Trigonal YCuZn4 from first principles

This crystal was derived from YPdAu4 (R3m; itself a constructed crystal) by replacing Au by Zn, then replacing Pd by Cu.

How was it computed?
Structure relaxed by r2SCAN in our DFT code. Relaxed separately: the hybrid HSE06 (our DFT code), PBEsol (our DFT code) and the machine-learned potential SevenNet-l3i5.

Computing times, on virtual CPUs of a shared AMD EPYC server
Method | k-points | One run
r2SCAN (our DFT code) | 9×9×9 | 71 s on 1 CPU
PBEsol (our DFT code) | 9×9×9 | 34 s on 1 CPU
LAK (VASP) | 9×9×9 | not given
HSE06 (our DFT code) | 7×7×7 | 63 s on 4 CPUs
SevenNet-l3i5 | n/a | under 1 s on 1 CPU
One run is the wall time to compute the 6-atom cell from scratch, at fixed geometry with those k-points, plus any analysis of its bands, orbitals and charges, which differs between methods.

A machine-learned potential finds that this structure, once disturbed, distorts and gains at least 52 meV per atom. HSE06 tends to make a metal's bands too wide and its moments too large, so a GGA is often nearer to measurement. The density of states is a broadened average over interpolated bands, and can be 20% or more from the value at the Fermi level itself.

Where are the atoms?
The crystal is trigonal (R3m). Its primitive cell in extended XYZ format, in Å:
6
Lattice="2.5895 1.4951 4.1872 -2.5895 1.4951 4.1872 0 -2.9902 4.1872" pbc="T T T"
Y 0 0 0.016
Cu 0 0 7.866
Zn 0 0 3.24
Zn 1.294 -0.747 5.777
Zn -1.294 -0.747 5.777
Zn 0 1.494 5.777

What is known of its stability?
At 0 K, r2SCAN finds no imaginary vibration at the zone centre, though PBEsol finds it unstable against strain.

What does the calculation predict?
Formation energy (eV/atom): r2SCAN gives −0.176, HSE06 gives −0.169, PBEsol gives −0.172, SevenNet-l3i5 gives −0.247
Volume per atom (Å³): r2SCAN gives 16.21, HSE06 gives 16.93, PBEsol gives 15.88, SevenNet-l3i5 gives 16.74
Density of states at E_F (states/eV per atom): r2SCAN gives 0.46, HSE06 gives 0.47, PBEsol gives 0.49
Highest phonon at Γ (cm⁻¹): r2SCAN gives 254, HSE06 gives 241, PBEsol gives 262, SevenNet-l3i5 gives 234

It has no band gap in r2SCAN. It has none in HSE06 either.